Relaxed point defects in MgBe4Se5 (I-4)

Each is one defect in a periodic cell, named by the atoms that it adds and removes. Nearby atoms may have rearranged, and its site needn't be the most stable one. Unless it was free, the lattice is the bulk crystal's, which may come from another functional.

Be in place of one Se atom (Be21Mg5Se24, charge -5, atomic moments summing to 0.3 μB), loosely relaxed in r2SCAN+rVV10:
50
Lattice="0 8.3642 -5.3298 8.3642 0 -5.3298 -4.1821 -4.1821 -7.9946" pbc="T T T"
Be 3.446 1.751 -16.077
Se -0.074 4.107 -14.651
Se 1.942 1.075 -14.516
Be 0.855 2.597 -13.316
Mg 4.258 4.034 -13.268
Be 3.223 0.439 -12.884
Mg 3.497 -2.131 -12.643
Se 0.851 -2.021 -12.109
Se -0.823 1.737 -12.128
Se -2.425 4.962 -11.879
Se 2.35 3.322 -11.804
Se 6.023 5.081 -11.798
Be 4.53 -0.135 -11.722
Be 3.323 1.394 -10.858
Mg 0.138 -0.101 -10.697
Be -1.56 3.329 -10.716
Be 1.613 5.101 -10.684
Be 1.551 -3.511 -10.642
Be 6.841 3.349 -10.646
Be 5.082 6.744 -10.618
Be 5.03 -1.73 -10.521
Se 5.13 2.289 -9.567
Se -3.152 2.325 -9.515
Se 3.193 -2.55 -9.376
Se -1.795 -1.078 -9.36
Se 3.329 5.922 -9.443
Se 0.085 4.179 -9.324
Se 6.691 7.541 -9.296
Se 1.84 0.901 -9.141
Be -3.01 0.379 -8.156
Be 5.861 0.683 -8.109
Be -0.904 -2.641 -8.003
Be 2.509 -0.896 -7.996
Mg 4.425 4.097 -7.981
Be 2.443 7.476 -8.033
Be 0.984 2.593 -7.935
Be -0.69 5.773 -7.878
Se 7.489 1.564 -7.057
Se 0.795 -1.74 -6.794
Se -0.717 2.009 -6.804
Se 4.182 -0.085 -6.698
Se 0.936 6.584 -6.692
Se 2.571 3.249 -6.496
Mg -1.342 -0.292 -6.128
Be 1.689 5.015 -5.381
Be 3.29 1.448 -5.267
Se 1.655 0.678 -4.046
Se 0.086 4.186 -3.992
Se -1.746 -1.125 -3.766
Be 0.827 2.314 -2.823

Se in place of one Be atom (Be39Mg10Se51, charge +2), relaxed in r2SCAN+rVV10:
100
Lattice="8.3642 8.3642 -5.3298 12.5464 -4.1821 -2.6649 0 -8.3642 -10.6595" pbc="T T T"
Se 19.109 -5.111 -17.16
Be 15.098 -5.02 -15.992
Be 18.342 -3.359 -16.017
Be 13.384 -1.623 -15.99
Mg 8.375 -0.004 -15.974
Se 13.464 -5.999 -14.816
Se 11.634 -2.399 -14.836
Se 19.979 -2.361 -14.821
Se 8.362 -4.18 -14.65
Se 16.732 -4.192 -14.665
Se 14.924 -9.294 -14.492
Se 14.952 -0.953 -14.528
Be 10.906 -9.202 -13.359
Be 14.159 -7.544 -13.35
Be 10.89 -0.881 -13.406
Be 14.294 0.857 -13.431
Be 9.19 -5.804 -13.314
Mg 4.194 -4.198 -13.298
Mg 12.546 -4.197 -13.328
Be 7.54 -2.561 -13.314
Be 15.922 -2.578 -13.316
Be 19.274 -0.826 -13.336
Se 9.291 -10.179 -12.155
Se 7.444 -6.554 -12.154
Se 15.783 -6.548 -12.16
Se 12.731 -0.217 -12.183
Se 9.31 -1.812 -12.148
Se 17.657 -1.821 -12.147
Se 4.177 -8.371 -11.987
Se 12.517 -8.347 -12.015
Se 10.736 -5.099 -11.844
Se 6.003 -3.253 -11.834
Se 14.375 -3.297 -11.849
Mg 8.387 -8.357 -10.687
Be 3.36 -6.747 -10.657
Be 11.69 -6.733 -10.651
Be 6.766 -5.007 -10.691
Be 15.12 -5.024 -10.661
Be 9.991 -3.364 -10.672
Be 4.999 -1.63 -10.656
Mg 8.232 -0.065 -10.734
Mg 16.756 -0.012 -10.653
Se 11.672 1.616 -10.657
Be 13.442 -1.718 -10.604
Be 20.07 1.649 -10.623
Se 5.128 -6 -9.502
Se 13.447 -5.969 -9.493
Se 11.627 -2.348 -9.491
Se 8.378 -4.185 -9.324
Se 13.656 2.435 -9.292
Se 8.338 4.196 -9.307
Se 1.831 -7.438 -9.157
Se 10.173 -7.446 -9.17
Se 14.948 -0.95 -9.169
Se 18.54 0.928 -9.158
Se 6.526 -0.953 -9.147
Se 9.897 0.832 -8.986
Be 0.738 -5.824 -8.071
Mg 4.29 -4.135 -8.079
Be 9.216 -5.802 -7.985
Mg 12.539 -4.159 -7.988
Be 7.55 -2.573 -7.982
Be 15.913 -2.583 -7.957
Be 5.795 0.823 -8.004
Be 17.574 2.552 -7.972
Be 10.942 -0.909 -7.939
Be 14.22 0.707 -7.912
Be 9.103 2.647 -7.887
Mg 12.496 4.275 -7.906
Se 7.467 -6.559 -6.807
Se 9.278 -1.819 -6.788
Se 7.399 1.81 -6.776
Se 15.822 1.797 -6.799
Se 9.287 6.559 -6.807
Se 2.254 -4.844 -6.678
Se 4.186 -0.006 -6.656
Se 12.541 -0.019 -6.647
Se 10.741 -5.097 -6.505
Se 6.004 -3.257 -6.49
Se 14.355 -3.263 -6.501
Se 10.719 3.247 -6.495
Se 14.377 5.103 -6.499
Be 6.832 -4.974 -5.389
Be 10.009 -3.358 -5.326
Be 1.55 -3.235 -5.264
Be 5.01 -1.615 -5.308
Be 13.389 -1.644 -5.297
Mg 8.352 0.001 -5.309
Be 11.712 1.614 -5.302
Be 6.72 3.369 -5.306
Be 9.966 5.012 -5.34
Se 3.249 -2.366 -4.146
Se 11.639 -2.383 -4.144
Se 5.1 2.365 -4.132
Se 8.382 -4.181 -3.982
Se 6.543 -0.928 -3.838
Se 10.17 0.925 -3.845
Be 7.536 -2.547 -2.652
Be 2.55 -0.819 -2.663
Be 5.802 0.824 -2.666

One Mg vacancy (Be40Mg9Se50, charge -2), relaxed in r2SCAN+rVV10:
99
Lattice="8.3642 8.3642 -5.3298 12.5464 -4.1821 -2.6649 0 -8.3642 -10.6595" pbc="T T T"
Se 19.229 -5.046 -17.26
Be 18.4 -3.426 -16.068
Mg 16.714 -8.361 -15.974
Be 15.108 -5.018 -16.002
Be 13.356 -1.617 -15.978
Se 13.462 -5.988 -14.808
Se 11.615 -2.361 -14.816
Se 19.986 -2.372 -14.824
Se 16.738 -4.187 -14.666
Se 14.911 -9.294 -14.5
Se 14.926 -0.924 -14.505
Be 10.959 -9.281 -13.395
Be 7.503 -2.482 -13.374
Be 10.873 -0.754 -13.404
Be 14.158 -7.555 -13.34
Be 9.188 -5.8 -13.333
Mg 12.528 -4.166 -13.342
Be 15.907 -2.567 -13.321
Be 19.307 -0.836 -13.346
Be 14.166 0.834 -13.337
Se 9.286 -1.809 -12.161
Se 9.292 -10.181 -12.149
Se 7.44 -6.557 -12.144
Se 15.801 -6.558 -12.139
Se 17.654 -1.806 -12.142
Se 12.545 -8.382 -11.997
Se 12.54 0.004 -12.002
Se 10.737 -5.11 -11.842
Se 5.993 -3.253 -11.845
Se 14.349 -3.26 -11.844
Mg 8.375 -8.38 -10.674
Be 11.724 -6.76 -10.662
Be 6.725 -5.007 -10.673
Be 15.097 -5.013 -10.671
Be 9.982 -3.341 -10.691
Be 5.005 -1.63 -10.655
Be 13.368 -1.612 -10.652
Mg 8.364 0.001 -10.689
Be 11.725 1.628 -10.653
Be 3.259 -6.78 -10.592
Mg 16.749 0.01 -10.641
Be 20.156 1.668 -10.582
Se 5.092 -6.003 -9.485
Se 13.464 -5.993 -9.475
Se 11.624 -2.376 -9.479
Se 13.473 2.381 -9.471
Se 1.678 -7.504 -9.27
Se 8.366 -4.182 -9.327
Se 8.368 4.188 -9.319
Se 10.172 -7.443 -9.175
Se 6.559 -0.923 -9.176
Se 14.918 -0.918 -9.172
Se 10.172 0.921 -9.182
Se 18.549 0.928 -9.167
Be 0.857 -5.889 -8.045
Be 9.21 -5.798 -7.965
Mg 4.177 -4.2 -7.995
Mg 12.545 -4.183 -7.97
Be 7.55 -2.552 -7.974
Be 15.883 -2.559 -7.96
Be 10.922 -0.822 -8.001
Be 5.809 0.828 -8.005
Be 14.17 0.835 -7.987
Be 9.197 2.564 -7.984
Mg 12.529 4.193 -7.987
Be 17.647 2.596 -7.923
Se 7.446 -6.556 -6.807
Se 9.302 -1.815 -6.806
Se 7.443 1.804 -6.809
Se 15.822 1.814 -6.814
Se 4.178 0.002 -6.659
Se 12.543 -0.003 -6.652
Se 9.224 6.684 -6.722
Se 2.368 -5.121 -6.517
Se 10.741 -5.106 -6.492
Se 5.991 -3.259 -6.509
Se 14.351 -3.258 -6.494
Se 10.722 3.273 -6.504
Se 14.354 5.105 -6.506
Be 9.943 5.102 -5.398
Be 6.761 -5 -5.324
Be 1.63 -3.373 -5.341
Be 10.072 -3.326 -5.277
Be 13.3 -1.666 -5.252
Be 4.998 -1.63 -5.306
Mg 8.377 -0.009 -5.322
Be 11.701 1.628 -5.323
Be 6.744 3.37 -5.337
Se 11.686 -2.498 -4.054
Se 3.244 -2.366 -4.145
Se 5.101 2.376 -4.142
Se 8.383 -4.181 -3.989
Se 8.365 4.194 -4.002
Se 6.551 -0.925 -3.842
Se 10.179 0.911 -3.84
Be 5.784 0.822 -2.663
Be 7.551 -2.568 -2.65
Be 2.475 -0.856 -2.614
Se 4.165 0 -1.326

One Be vacancy (Be39Mg10Se50, charge -2), relaxed in r2SCAN+rVV10:
99
Lattice="8.3642 8.3642 -5.3298 12.5464 -4.1821 -2.6649 0 -8.3642 -10.6595" pbc="T T T"
Se 19.127 -5.101 -17.165
Be 15.11 -5.014 -16.014
Be 18.371 -3.355 -15.987
Be 13.387 -1.655 -15.994
Se 13.477 -5.985 -14.804
Se 11.623 -2.381 -14.836
Se 19.989 -2.374 -14.806
Se 16.737 -4.197 -14.659
Se 14.922 -9.289 -14.495
Se 14.953 -0.956 -14.545
Be 10.921 -9.182 -13.35
Be 14.178 -7.529 -13.328
Be 9.188 -5.801 -13.321
Mg 4.189 -4.182 -13.3
Mg 12.551 -4.161 -13.327
Be 15.904 -2.573 -13.321
Be 7.563 -2.543 -13.293
Be 11.007 -0.817 -13.32
Be 19.295 -0.832 -13.333
Be 14.144 0.752 -13.324
Se 9.295 -10.181 -12.148
Se 7.442 -6.559 -12.146
Se 15.833 -6.594 -12.124
Se 9.305 -1.781 -12.142
Se 17.645 -1.807 -12.143
Se 12.529 -8.345 -12.01
Se 12.571 -0.025 -12.02
Se 10.726 -5.088 -11.85
Se 6.009 -3.261 -11.83
Se 14.376 -3.281 -11.844
Mg 8.384 -8.367 -10.668
Be 11.72 -6.72 -10.66
Be 6.733 -5.019 -10.653
Be 15.108 -5.029 -10.686
Be 9.987 -3.323 -10.669
Be 13.356 -1.591 -10.714
Mg 16.7 0.004 -10.658
Be 20.078 1.606 -10.656
Mg 0.035 -8.351 -10.648
Be 3.359 -6.746 -10.628
Be 5.022 -1.632 -10.627
Mg 8.469 0.064 -10.609
Se 5.111 -6.005 -9.465
Se 13.447 -5.943 -9.489
Se 11.61 -2.335 -9.486
Se 13.497 2.316 -9.538
Se 8.366 -4.183 -9.325
Se 8.356 4.173 -9.315
Se 1.823 -7.429 -9.16
Se 10.182 -7.436 -9.182
Se 6.58 -0.915 -9.183
Se 14.91 -0.939 -9.175
Se 18.524 0.925 -9.17
Se 10.19 0.965 -9.109
Be 14.183 0.888 -8.057
Mg 12.56 4.069 -8.093
Be 9.187 -5.814 -7.976
Be 0.856 -5.742 -7.951
Mg 12.522 -4.139 -8.012
Be 7.52 -2.564 -7.965
Be 15.887 -2.56 -7.997
Be 10.869 -0.758 -8.013
Be 5.801 0.822 -8.007
Be 9.182 2.49 -7.97
Be 17.565 2.564 -7.964
Mg 4.106 -4.266 -7.904
Se 7.444 -6.565 -6.833
Se 9.285 -1.838 -6.796
Se 7.399 1.823 -6.784
Se 15.834 1.798 -6.792
Se 9.279 6.553 -6.815
Se 4.181 -0.018 -6.66
Se 12.563 0.01 -6.667
Se 2.304 -5.129 -6.473
Se 10.746 -5.109 -6.51
Se 5.985 -3.29 -6.503
Se 14.35 -3.266 -6.512
Se 10.74 3.259 -6.512
Se 14.333 5.074 -6.544
Be 1.6 -3.385 -5.417
Mg 8.355 -0.008 -5.355
Be 10.003 4.999 -5.358
Be 6.727 -5.052 -5.279
Be 9.993 -3.363 -5.33
Be 5 -1.659 -5.318
Be 13.381 -1.605 -5.328
Be 11.728 1.629 -5.332
Be 6.712 3.358 -5.327
Se 3.241 -2.395 -4.159
Se 11.639 -2.371 -4.15
Se 5.086 2.367 -4.132
Se 8.392 -4.184 -3.986
Se 8.361 4.189 -3.999
Se 10.162 0.926 -3.862
Se 6.555 -0.936 -3.846
Be 7.537 -2.575 -2.651
Be 2.557 -0.851 -2.694
Be 5.803 0.813 -2.677
Se 4.181 -0.014 -1.336
